Relaxed structures: amorphous SiO2/HfO2 with an oxide layer of 75% Mo and 25% Ra

Each slab has the added oxide between SiO2 below and HfO2 above. Learned potentials melted, quenched and relaxed it. DFT then relaxed only its middle, for up to 12 steps.

A slab (Hf24Mo6O116Ra2Si24), relaxed in r2SCAN:
172
Lattice="10.5 0 0 0 10.5 0 0 0 31" pbc="T T F"
O 9.397 2.346 5.398
O 0.727 4.237 5.432
O 8.346 4.826 5.405
Si 9.644 3.925 5.8
O 1.41 1.772 5.868
O 10.32 10.194 5.889
O 6.551 6.678 6.012
O 3.377 3.662 6.076
Si 10.37 1.303 6.184
Si 1.814 3.294 6.278
O 2.364 9.515 6.393
Si 7.235 5.285 6.522
O 4.699 8.564 6.617
O 6.019 4.172 6.667
Si 0.819 9.331 6.844
O 4.219 6.012 6.937
Si 5.361 7.169 7.004
Si 4.443 4.417 7.059
O 0.429 7.787 7.172
O 9.6 4.135 7.387
Si 3.451 9.07 7.521
O 9.992 1.498 7.766
O 1.483 3.366 7.876
O 7.773 5.666 8.031
O 0.869 9.965 8.344
O 2.749 7.837 8.359
Si 0.24 4.218 8.506
Si 1.226 7.245 8.521
O 5.928 7.349 8.532
O 4.053 10.207 8.524
O 4.112 3.984 8.584
O 0.948 5.666 8.617
Si 10.428 0.563 9.019
Si 7.006 6.404 9.264
O 9.023 10.395 9.465
O 6.295 0.121 9.842
O 9.854 3.807 9.853
O 0.671 7.78 9.921
Si 4.652 4.581 9.997
O 6.1 5.292 10.002
Si 4.726 10.211 10.024
O 0.758 1.278 10.168
O 7.938 7.253 10.285
Si 7.795 0.314 10.436
O 3.461 5.57 10.541
O 8.058 1.891 10.789
O 3.951 0.82 10.915
O 4.533 8.826 10.922
O 1.876 3.517 10.993
Si 9.04 3.162 11.14
O 4.836 3.417 11.096
Si 1.097 2.174 11.467
Si 0.852 7.492 11.487
Si 2.419 4.916 11.612
Si 8.329 8.104 11.631
O 7.931 9.683 11.602
O 1.179 5.928 11.861
O 8.187 4.25 12
O 9.899 7.941 12.032
O 2.131 8.319 12.01
O 10.2 2.605 12.133
Si 3.692 8.603 12.321
Si 3.511 0.918 12.483
O 1.946 1.317 12.515
Si 4.621 3.543 12.702
O 3.317 4.514 12.918
O 7.507 7.513 12.898
O 4.334 2.064 13.243
O 3.761 9.986 13.168
O 4.294 7.47 13.342
O 5.936 4.126 13.399
Si 7.548 4.044 13.505
O 8.198 2.769 14.214
O 0.781 9.57 14.342
O 9.972 6.754 14.502
O 7.898 5.175 14.648
O 2.26 6.406 14.603
Hf 7.907 7.187 14.725
O 5.726 0.836 15.197
Mo 4.292 7.042 15.208
O 0.439 4.215 15.441
Mo 0.776 5.991 15.386
O 6.044 7.485 15.505
O 8.73 8.845 15.6
Mo 10.254 9.874 15.644
O 9.72 1.046 15.701
O 4.438 5.42 15.665
Hf 9.038 3.296 15.985
O 2.177 2.152 16.15
O 3.406 7.879 16.51
Mo 5.914 1.455 16.755
O 7.461 2.464 16.922
O 0.868 6.872 16.911
O 4.697 2.63 17.139
O 8.906 4.973 17.193
O 0.565 9.428 17.223
Mo 1.549 2.966 17.484
O 10.261 2.657 17.576
O 2.049 4.681 17.797
O 5.908 0.037 17.91
Ra 5.957 4.929 18.233
Hf 2.029 8.081 18.201
O 2.856 10.073 18.253
Ra 9.011 0.025 18.835
O 2.03 2.161 19.018
Hf 9.428 5.373 19.064
O 8.085 6.836 19.3
O 3.466 7.027 19.262
O 0.689 6.757 19.432
O 7.162 1.664 19.611
O 3.962 4.321 19.72
Mo 2.529 0.304 19.842
O 4.09 1.451 19.76
O 8.186 4.187 19.944
Hf 5.761 0.275 19.984
O 0.404 4.142 19.977
Hf 2.238 5.18 19.98
O 0.736 0.634 20.114
O 1.772 8.939 20.149
O 6.802 9.174 20.29
O 4.055 9.659 20.706
O 9.385 8.955 20.988
Hf 7.746 7.644 21.075
Hf 4.081 7.721 21.116
Hf 0.742 2.507 21.171
Hf 7.499 2.81 21.189
Hf 4.183 2.96 21.24
Hf 0.413 7.812 21.239
O 5.878 3.922 21.445
O 9.376 1.862 21.605
O 2.331 3.869 21.56
O 2.388 6.645 21.637
O 5.822 6.877 21.554
O 2.461 1.311 21.678
O 5.836 1.341 21.734
O 9.452 6.451 21.675
O 0.625 2.567 23.317
O 4.131 2.563 23.315
O 7.631 2.565 23.316
O 0.624 7.819 23.329
O 4.13 7.815 23.327
O 7.632 7.817 23.328
O 0.632 0.039 23.516
O 4.132 0.036 23.512
O 7.633 0.037 23.516
O 0.633 5.292 23.523
O 4.133 5.29 23.519
O 7.635 5.29 23.52
Hf 2.382 1.153 23.798
Hf 5.884 1.152 23.798
Hf 9.382 1.155 23.801
Hf 2.383 6.405 23.812
Hf 5.885 6.404 23.812
Hf 9.383 6.408 23.816
Hf 0.633 3.816 24.904
Hf 4.133 3.814 24.901
Hf 7.634 3.814 24.904
Hf 0.632 9.072 24.911
Hf 4.133 9.07 24.907
Hf 7.633 9.07 24.91
O 2.382 2.522 25.269
O 5.883 2.521 25.27
O 9.381 2.522 25.276
O 2.386 4.962 25.335
O 5.883 4.961 25.334
O 9.384 4.963 25.336
O 2.38 7.776 25.282
O 5.882 7.775 25.284
O 9.38 7.776 25.29
O 2.384 10.217 25.329
O 5.881 10.217 25.33
O 9.383 10.219 25.332

A slab (Hf24Mo6O116Ra2Si24), relaxed in r2SCAN:
172
Lattice="10.5 0 0 0 10.5 0 0 0 31" pbc="T T F"
O 9.19 0.723 5.391
O 6.332 1.3 5.37
O 3.861 0.31 5.533
O 1.359 10.039 5.617
O 3.289 8.157 5.797
O 3.444 5.372 5.95
Si 7.74 1.018 6.144
Si 4.929 1.329 6.224
Si 2.856 9.693 6.179
Si 10.483 0.13 6.262
O 4.402 2.863 6.304
Si 3.821 6.833 6.576
O 5.456 6.79 6.593
O 1.947 3.514 6.949
Si 3.469 4.04 6.899
O 7.414 4.981 6.863
O 7.447 10.14 6.926
O 8.003 7.577 6.959
O 0.426 1.409 7.132
O 7.867 2.301 7.131
O 9.841 3.925 7.097
O 9.927 9.384 7.135
Si 6.879 6.454 7.288
Si 0.567 2.962 7.523
Si 8.284 3.799 7.559
Si 8.409 9.022 7.564
O 5.157 0.792 7.757
O 3.045 9.826 7.81
O 3.082 6.84 8.054
O 3.98 4.497 8.404
O 5.314 8.679 8.577
Si 4.472 10.071 8.583
O 6.716 6.516 8.907
O 0.556 2.949 9.141
O 8.104 3.951 9.151
O 8.279 9.181 9.156
Si 3.463 5.827 9.259
Si 5.769 7.552 9.692
O 4.107 10.477 10.1
O 4.569 6.596 10.18
O 2.273 5.593 10.331
O 6.577 0.506 10.406
Si 0.619 2.11 10.525
Si 7.495 9.643 10.525
Si 8.651 3.69 10.626
O 0.906 0.497 10.725
O 9.567 2.359 10.95
O 6.521 8.366 10.87
Si 5.101 0.807 11.088
O 4.489 2.331 11.126
O 9.488 5.005 11.09
O 1.794 2.818 11.363
O 7.435 3.458 11.677
O 8.504 9.933 11.744
Si 3.266 2.916 12.046
Si 2.415 5.681 11.97
Si 0.968 10.193 12.148
O 0.689 8.572 12.299
O 3.453 4.493 12.369
O 2.92 7.137 12.479
O 5.134 0.278 12.605
Si 9.918 5.168 12.651
O 0.983 5.462 12.707
O 2.506 9.949 12.788
O 10.424 0.455 13.141
Si 8.824 0.169 13.158
Si 7.946 3.114 13.189
Si 2.099 8.342 13.183
O 7.988 1.536 13.438
O 3.193 1.999 13.371
O 9.437 3.784 13.405
O 8.957 6.293 13.366
O 6.951 3.982 14.148
Mo 4.179 0.646 14.258
O 6.335 6.882 14.377
O 8.383 9.697 14.375
Mo 7.554 5.738 14.505
O 2.105 8.239 14.766
O 5.373 9.622 14.889
O 5.117 1.783 15.094
O 3.025 0.095 15.497
Mo 7.009 9.694 15.668
O 0.691 5.098 16.007
O 3.901 5.311 16.139
O 8.094 5.751 16.107
O 7.003 0.597 16.625
Mo 2.06 8.961 16.633
O 7.384 8.404 16.724
O 0.383 9.281 16.697
O 1.161 2.478 16.881
Mo 0.858 4.102 17.386
O 2.225 7.387 17.358
O 4.928 7.509 17.375
Ra 3.977 2.166 17.599
Mo 4.245 5.983 17.676
Ra 9.528 7.195 17.903
O 2.678 9.977 18.016
O 9.775 4.414 18.229
O 2.476 4.58 18.213
O 5.619 4.843 18.173
O 3.915 6.108 19.736
O 4.458 0.738 19.863
O 7.883 5.865 19.901
O 0.718 0.584 19.998
O 7.794 0.586 20.04
O 0.733 5.872 20.014
O 0.674 8.606 19.986
O 7.861 8.606 20.006
O 0.843 3.345 20.07
O 7.762 3.364 20.057
O 4.273 3.486 20.089
O 4.323 8.754 20.101
Hf 6.15 4.626 20.179
Hf 2.508 9.905 20.199
Hf 9.535 4.6 20.355
Hf 2.469 4.693 20.395
Hf 6.057 9.947 20.437
Hf 9.529 9.973 20.485
Hf 0.824 1.971 21.537
Hf 4.319 2.044 21.53
O 5.947 6.135 21.525
Hf 7.773 7.227 21.5
Hf 0.761 7.257 21.54
Hf 4.218 7.301 21.484
O 2.603 0.857 21.63
Hf 7.773 2.005 21.562
O 2.527 6.12 21.849
O 9.505 6.118 21.798
O 6.028 0.841 21.87
O 9.539 0.871 21.895
O 2.479 8.659 21.908
O 2.541 3.361 22.014
O 6.05 3.388 21.962
O 9.536 3.362 21.982
O 6.072 8.628 21.994
O 9.528 8.645 22.02
O 0.784 2.234 23.663
O 4.281 2.235 23.665
O 7.783 2.234 23.664
O 0.785 7.485 23.668
O 4.282 7.484 23.668
O 7.78 7.486 23.668
O 0.782 4.755 23.856
O 4.282 4.756 23.861
O 7.783 4.756 23.859
O 0.782 10.005 23.859
O 4.285 10.008 23.857
O 7.781 10.006 23.862
Hf 2.531 3.638 24.149
Hf 6.032 3.639 24.149
Hf 9.532 3.638 24.148
Hf 2.533 8.888 24.152
Hf 6.031 8.887 24.154
Hf 9.532 8.888 24.153
Hf 0.783 0.973 25.245
Hf 4.284 0.973 25.246
Hf 7.783 0.971 25.247
Hf 0.783 6.221 25.247
Hf 4.282 6.222 25.25
Hf 7.782 6.222 25.247
O 2.531 2.262 25.621
O 6.033 2.256 25.616
O 9.532 2.258 25.617
O 2.532 7.512 25.624
O 6.029 7.507 25.624
O 9.533 7.509 25.622
O 2.53 5.071 25.675
O 6.033 5.067 25.678
O 9.533 5.069 25.676
O 2.534 10.322 25.674
O 6.031 10.316 25.683
O 9.533 10.318 25.679

A slab (Hf24Mo6O116Ra2Si24), relaxed in r2SCAN:
172
Lattice="10.5 0 0 0 10.5 0 0 0 31" pbc="T T F"
O 3.067 4.83 5.436
O 4.667 7.1 5.504
O 5.625 4.54 5.556
O 2.52 8.545 5.631
O 5.421 1.825 5.817
O 1.335 2.779 5.846
O 4.965 9.688 5.949
O 0.708 10.421 5.889
Si 4.436 5.567 5.95
O 0.04 7.7 5.966
O 9.241 5.176 6.077
Si 4.02 8.399 6.241
O 3.071 0.876 6.338
O 7.597 3.036 6.315
Si 1.106 8.886 6.349
Si 5.995 3.208 6.421
Si 1.522 1.25 6.451
Si 2.011 4.146 6.478
Si 4.64 0.647 6.583
Si 10.241 6.297 6.744
O 1.077 5.396 6.932
Si 8.636 4.002 7.046
O 4.352 5.691 7.571
O 9.753 3.099 7.787
O 2.792 3.655 7.831
O 5.402 3.393 7.945
O 3.855 8.33 7.87
O 1.115 1.322 7.997
O 1.316 8.785 7.975
O 5.012 0.699 8.167
O 7.817 4.798 8.202
O 9.558 6.74 8.163
Si 4.153 4.334 8.43
Si 10.461 2.067 8.805
Si 2.661 8.774 8.893
Si 8.626 5.834 9.132
Si 4.304 0.68 9.634
O 9.354 1.213 9.577
O 3.061 10.15 9.592
O 7.545 6.866 9.736
O 3.537 2.069 10.026
O 0.936 2.727 9.957
O 3.968 4.71 9.998
O 2.314 7.719 10.038
O 9.376 4.989 10.285
O 5.242 0.331 10.903
Si 2.174 2.309 10.855
O 5.279 6.677 11.071
Si 9.063 1.282 11.183
Si 6.888 6.824 11.203
O 7.48 1.452 11.381
Si 4.166 5.56 11.387
Si 2.074 7.678 11.629
O 9.66 10.383 11.734
O 9.69 2.633 11.822
O 7.115 8.265 11.87
O 1.953 1.029 11.96
O 2.814 6.276 11.992
O 0.49 7.991 11.979
Si 6.164 0.91 12.121
O 2.347 3.39 12.074
O 7.603 5.658 12.058
Mo 9.159 4.47 12.184
O 2.886 8.947 12.313
O 4.82 4.639 12.539
Si 10.159 9.207 12.743
O 10.498 5.267 12.781
O 5.384 2.133 12.858
Si 2.244 10.213 13.039
O 6.599 10.331 13.237
Si 7.276 8.853 13.357
Si 5.14 3.534 13.646
O 8.887 8.81 13.639
Mo 2.355 2.384 13.68
O 8.392 3.929 13.691
O 0.809 9.882 13.676
O 3.037 0.667 14.079
O 3.685 3.348 14.472
O 6.546 7.984 14.491
O 0.987 2.701 14.569
O 6.128 3.881 14.826
O 3.8 8.732 15.123
Mo 7.829 4.23 15.644
O 8.76 5.758 15.649
O 4.553 6.138 15.735
Mo 5.088 7.78 15.694
O 8.692 2.855 16.079
O 5.751 0.563 16.451
O 1.811 6.965 16.565
O 3.173 1.299 16.942
Ra 2.715 4.408 17.342
O 7.152 4.76 17.294
O 5.557 8.228 17.347
O 10.289 4.781 17.587
Mo 4.793 1.066 17.753
Hf 8.881 6.147 17.801
O 0.433 9.309 17.791
O 2.923 9.204 17.916
Mo 1.728 7.9 18
O 8.255 8.088 17.991
O 5.315 2.76 18.116
O 1.019 2.399 18.216
Hf 1.718 0.57 18.351
O 10.491 7.086 18.937
Hf 10.125 3.524 19.1
O 5.392 10.406 19.058
Hf 6.232 4.279 19.23
Hf 6.563 8.588 19.194
O 2.507 6.838 19.29
Hf 9.527 9.042 19.437
O 3.254 0.988 19.54
O 8.648 2.323 19.5
O 8.42 5.117 19.517
O 6.21 6.431 19.487
O 4.317 4.821 19.694
O 7.871 10.213 19.729
O 0.337 0.221 19.795
O 0.823 4.542 20.308
O 8.03 7.894 20.565
O 5.099 8.486 20.64
O 6.675 3.339 20.823
Hf 4.341 6.619 20.75
Hf 0.819 6.459 20.949
Hf 7.779 1.363 21.019
O 0.047 8.419 21.08
O 2.579 9.048 21.059
Hf 4.177 10.302 21.089
Hf 7.741 6.116 21.252
Ra 3.055 3.383 21.574
Hf 0.963 10.137 21.613
O 5.894 0.778 21.794
O 9.606 6.047 21.948
O 2.618 6.186 21.861
O 2.554 0.869 22.027
O 9.485 0.856 21.966
O 5.846 6.124 21.993
O 0.761 4.726 23.629
O 4.258 4.724 23.63
O 7.758 4.725 23.628
O 0.76 9.976 23.627
O 4.258 9.974 23.628
O 7.76 9.975 23.626
O 0.761 2.002 23.822
O 4.26 2.002 23.823
O 7.759 2.001 23.821
O 0.76 7.252 23.823
O 4.26 7.25 23.825
O 7.761 7.251 23.821
Hf 2.509 0.889 24.112
Hf 6.009 0.888 24.111
Hf 9.51 0.889 24.11
Hf 2.509 6.138 24.114
Hf 6.01 6.138 24.113
Hf 9.51 6.138 24.113
Hf 0.761 3.474 25.212
Hf 4.26 3.473 25.213
Hf 7.76 3.473 25.212
Hf 0.76 8.725 25.212
Hf 4.261 8.724 25.213
Hf 7.761 8.724 25.209
O 2.511 2.326 25.636
O 6.01 2.328 25.636
O 9.509 2.326 25.635
O 2.507 4.769 25.589
O 6.009 4.769 25.588
O 9.51 4.767 25.585
O 2.51 7.577 25.638
O 6.011 7.579 25.636
O 9.51 7.577 25.637
O 2.508 10.019 25.586
O 6.011 10.019 25.585
O 9.508 10.018 25.583

A slab (Hf24Mo6O116Ra2Si24), relaxed in r2SCAN:
172
Lattice="10.5 0 0 0 10.5 0 0 0 31" pbc="T T F"
O 4.816 9.271 5.432
O 5.303 1.534 5.559
O 7.318 10.379 5.644
O 2.946 6.941 5.656
O 1.127 8.597 5.746
O 5.71 4.229 5.859
Si 5.718 0.02 6.006
O 1.994 0.681 6.076
O 5.503 6.865 6.14
Si 4.252 7.87 6.148
O 0.053 6.23 6.223
Si 1.434 7.113 6.341
O 9.991 10.393 6.35
Si 5.011 2.874 6.441
O 3.381 3.003 6.407
O 7.854 5.862 6.358
O 0.699 2.908 6.516
O 8.59 2.023 6.633
Si 6.28 5.552 6.647
Si 1.025 9.971 6.575
Si 8.499 0.38 6.656
Si 2.096 2.129 6.832
Si 9.253 5.872 7.191
Si 9.8 2.844 7.363
O 5.594 0.103 7.629
O 3.852 8.416 7.615
O 9.397 4.352 7.729
O 5.571 2.79 7.985
O 1.685 7.072 7.961
O 1.512 9.627 8.105
O 8.112 10.235 8.099
O 6.005 5.307 8.248
O 2.183 1.842 8.436
O 9.069 6.907 8.454
Si 2.499 8.381 8.497
O 10.091 1.973 8.7
Si 6.66 10.375 8.811
Si 5.738 3.947 9.124
Si 0.977 1.757 9.505
O 6.253 8.987 9.486
O 6.703 0.999 9.959
O 4.378 4.06 10.008
O 2.936 8.16 10.026
Si 9.171 7.237 10.07
O 6.967 3.733 10.159
O 0.929 0.38 10.339
O 10.014 8.618 10.36
O 1.147 2.975 10.543
O 7.746 7.442 10.838
O 9.831 5.994 10.873
Si 6.511 8.473 10.985
Si 10.297 10.025 11.108
O 8.993 0.488 11.2
Si 7.408 0.711 11.393
Si 3.58 7.624 11.442
O 5.203 7.74 11.486
Si 4.112 4.49 11.551
O 3.453 5.961 11.609
Si 6.979 3.62 11.78
O 6.834 9.782 11.934
Si 1.424 3.226 12.095
O 7.102 2.053 12.256
O 3.005 3.549 12.296
O 5.562 4.269 12.311
O 8.259 4.4 12.368
Si 9.613 5.335 12.357
O 0.51 4.464 12.582
O 2.865 8.277 12.664
O 0.316 9.869 12.654
O 1.012 1.947 12.993
O 9.582 6.3 13.613
Si 0.791 0.52 13.689
Ra 1.783 6.601 14.141
O 2.203 0.158 14.454
O 10.177 0.643 14.892
O 9.5 3.243 15.114
O 8.598 8.737 15.171
O 3.538 3.65 15.394
O 5.548 6.818 15.534
Ra 8.137 5.72 15.782
O 3.731 8.733 15.835
O 0.877 8.981 15.801
Mo 2.682 10.035 16.147
Mo 9.678 9.552 16.183
Mo 10.026 2.239 16.402
O 3.758 1.046 16.516
O 1.283 2.105 16.528
O 0.354 5.768 16.645
Mo 3.576 2.883 16.889
O 9.094 0.688 17.005
O 3.043 6.366 16.965
Mo 4.927 7.109 17.113
O 5.145 3.301 17.534
O 9.45 3.337 17.735
O 5.692 8.607 17.714
O 9.401 8.666 17.733
O 2.188 9.804 17.822
O 2.371 3.967 17.89
Mo 1.544 5.847 17.873
O 5.757 5.893 17.982
O 1.213 7.37 18.715
O 3.98 7.547 19.419
O 3.888 2.283 19.532
O 7.434 2.326 19.541
O 0.741 4.992 19.471
O 7.557 4.793 19.584
O 7.467 7.584 19.589
O 7.428 10.104 19.597
O 0.524 2.363 19.693
O 4.059 10.055 19.671
Hf 9.135 3.396 19.832
Hf 5.711 3.544 19.816
O 3.947 4.79 19.767
Hf 2.355 8.924 19.792
Hf 9.058 8.91 19.767
O 0.448 9.854 19.779
Hf 5.752 8.771 19.852
Hf 2.27 3.421 20.053
Hf 7.521 6.158 21.033
O 9.479 7.312 20.978
Hf 0.461 0.881 21.137
Hf 4.005 0.928 21.135
Hf 7.429 0.946 21.117
Hf 4.004 6.232 21.1
Hf 0.552 6.128 21.216
O 2.166 7.331 21.188
O 9.193 2.024 21.341
O 5.689 2.129 21.307
O 5.722 7.316 21.32
O 2.249 2.004 21.488
O 5.814 4.802 21.51
O 9.34 4.772 21.503
O 2.189 4.76 21.634
O 2.286 10.013 21.556
O 9.148 10.028 21.572
O 5.762 10.055 21.58
O 0.501 0.68 23.241
O 4.001 0.684 23.235
O 7.497 0.681 23.237
O 0.498 5.93 23.246
O 4.003 5.934 23.243
O 7.499 5.931 23.246
O 0.502 3.403 23.437
O 3.996 3.408 23.438
O 7.497 3.406 23.437
O 0.498 8.655 23.432
O 3.997 8.659 23.441
O 7.5 8.653 23.436
Hf 2.248 4.519 23.73
Hf 5.747 4.521 23.731
Hf 9.25 4.52 23.728
Hf 2.247 9.771 23.722
Hf 5.75 9.768 23.723
Hf 9.248 9.769 23.723
Hf 0.499 1.934 24.824
Hf 3.998 1.931 24.823
Hf 7.496 1.933 24.821
Hf 0.499 7.186 24.825
Hf 3.998 7.184 24.827
Hf 7.499 7.182 24.828
O 2.256 0.638 25.196
O 5.75 0.638 25.195
O 9.241 0.641 25.193
O 9.25 3.08 25.248
O 2.255 5.891 25.199
O 5.749 5.888 25.205
O 9.25 5.89 25.201
O 2.244 8.331 25.25
O 5.75 8.328 25.249
O 9.249 8.332 25.249
O 2.247 3.078 25.256
O 5.744 3.078 25.251

A slab (Hf24Mo6O116Ra2Si24), relaxed in r2SCAN:
172
Lattice="10.5 0 0 0 10.5 0 0 0 31" pbc="T T F"
O 3.835 1.949 5.481
O 5.42 7.312 5.479
O 7.179 9.641 5.641
O 4.566 9.791 5.563
O 4.214 4.76 5.728
O 2.009 0.063 5.914
O 2.869 7.014 6.018
O 0.617 8.298 5.971
Si 5.799 8.831 6.046
O 9.753 10.49 5.973
Si 3.579 0.453 6.124
O 0.619 5.64 6.107
Si 4.319 6.324 6.223
O 7.817 1.751 6.33
Si 3.627 3.347 6.327
Si 8.202 0.136 6.453
O 2.006 3.444 6.504
Si 0.658 9.84 6.469
O 9.778 3.491 6.615
Si 1.352 7.005 6.567
Si 0.667 4.243 6.937
Si 8.435 2.931 7.315
O 5.976 8.555 7.639
O 3.978 0.544 7.702
O 4.425 3.103 7.722
O 7.401 4.099 7.838
O 4.625 6.351 7.826
O 8.092 10.269 8.047
O 0.725 9.852 8.078
O 1.272 7.04 8.2
O 0.771 4.534 8.535
Si 4.677 1.736 8.561
O 8.822 2.155 8.682
Si 5.634 7.336 8.652
O 6.238 1.427 8.885
Si 7.788 0.97 9.096
O 6.863 6.361 9.101
Si 7.053 4.766 9.297
Si 1.084 5.928 9.351
Si 1.062 9.826 9.632
O 3.854 1.912 9.921
O 5.694 4.221 10.037
O 4.73 7.624 9.959
O 2.62 9.562 10.026
O 0.724 0.806 10.197
O 2.429 6.109 10.239
O 10.316 6.245 10.302
O 8.218 4.451 10.39
O 0.205 8.75 10.493
O 8.148 0.552 10.6
Si 3.673 6.879 10.959
Si 10.065 7.509 11.288
Si 3.727 1.848 11.519
Si 5.275 4.406 11.616
O 8.519 7.936 11.568
Si 2.981 9.602 11.639
Si 1.03 1.05 11.779
O 4.332 5.684 11.816
O 4.078 0.292 11.925
O 2.184 2.172 11.944
Si 8.566 1.158 12.047
Si 8.039 4.17 11.988
O 3.255 8.057 12.012
O 6.018 8.758 11.975
O 7.864 2.581 12.233
O 4.654 3.008 12.152
O 10.112 1.408 12.399
O 1.638 10.161 12.395
O 6.61 4.772 12.464
O 9.198 4.887 12.827
O 0.1 7.073 12.792
Mo 7.394 8.742 12.908
O 8.094 10.458 13.041
Si 9.602 6.167 13.726
O 8.261 7.106 14.028
O 6.69 8.788 14.543
O 9.445 2.87 14.67
O 10.009 5.793 15.235
O 3.696 4 15.538
O 3.883 8.6 15.607
O 2.556 1.489 15.731
Hf 7.792 7.683 15.995
Mo 9.008 2.307 16.213
O 5.943 6.686 16.191
O 7.328 1.791 16.255
O 9.494 8.809 16.259
Mo 2.651 3.002 16.481
O 9.982 0.987 16.755
O 0.99 3.759 16.771
Mo 4.946 8.116 16.806
O 6.538 9.025 17.024
Hf 10.216 5.251 17.183
O 1.527 9.622 17.184
Ra 5.988 4.106 17.276
O 1.07 6.837 17.332
Mo 0.345 8.478 17.442
O 8.829 3.734 17.511
O 8.622 6.629 17.571
O 3.612 2.936 18.053
O 4.096 7.37 18.191
O 3.955 10.13 18.156
Ra 8.146 0.076 18.634
O 10.106 8.533 19.122
O 10.031 5.16 19.362
O 7.043 2.317 19.486
O 2.056 1.317 19.609
O 9.863 1.882 19.6
O 4.658 5.012 19.638
O 7.274 8.284 19.594
O 7.411 5.184 19.67
O 2.237 8.673 19.719
Mo 3.277 10.366 19.714
O 2.186 5.102 19.755
Hf 8.618 6.833 19.797
Hf 8.751 3.469 19.915
Hf 3.39 6.73 20.004
Hf 3.469 3.322 20.108
O 4.428 1.398 20.27
O 4.56 9.431 20.646
Hf 0.628 1.563 21.158
Hf 6.166 1.814 21.221
Hf 0.758 5.179 21.196
Hf 6.058 5.151 21.201
O 10.13 6.965 21.208
Hf 0.777 8.753 21.231
O 4.928 6.906 21.274
Hf 6.234 8.57 21.251
O 10.113 10.316 21.291
O 4.913 3.461 21.542
O 10.109 3.529 21.461
O 2.122 3.308 21.62
O 7.044 10.46 21.564
O 7.473 3.446 21.687
O 7.468 6.833 21.681
O 2.158 6.875 21.67
O 2.152 10.379 21.68
O 0.996 1.643 23.335
O 6.241 1.659 23.334
O 0.999 5.146 23.337
O 6.244 5.149 23.334
O 6.243 8.646 23.327
O 0.993 8.652 23.33
O 3.52 1.653 23.534
O 8.769 1.652 23.529
O 8.775 5.147 23.523
O 3.523 5.15 23.53
O 8.767 8.648 23.533
O 3.52 8.652 23.522
Hf 2.407 3.401 23.821
Hf 7.653 3.401 23.819
Hf 2.407 6.901 23.814
Hf 7.656 6.896 23.815
Hf 2.404 10.401 23.816
Hf 7.657 10.401 23.816
Hf 10.241 1.648 24.917
Hf 4.991 1.652 24.92
Hf 10.24 5.147 24.917
Hf 4.992 5.151 24.919
Hf 10.243 8.648 24.915
Hf 4.99 8.65 24.91
O 1.034 3.396 25.291
O 6.285 3.404 25.294
O 9.093 3.401 25.345
O 1.034 6.903 25.283
O 3.844 6.904 25.34
O 6.284 6.901 25.286
O 9.094 6.894 25.343
O 1.034 10.396 25.289
O 3.844 10.399 25.341
O 6.283 10.402 25.282
O 9.094 10.401 25.343
O 3.843 3.404 25.351
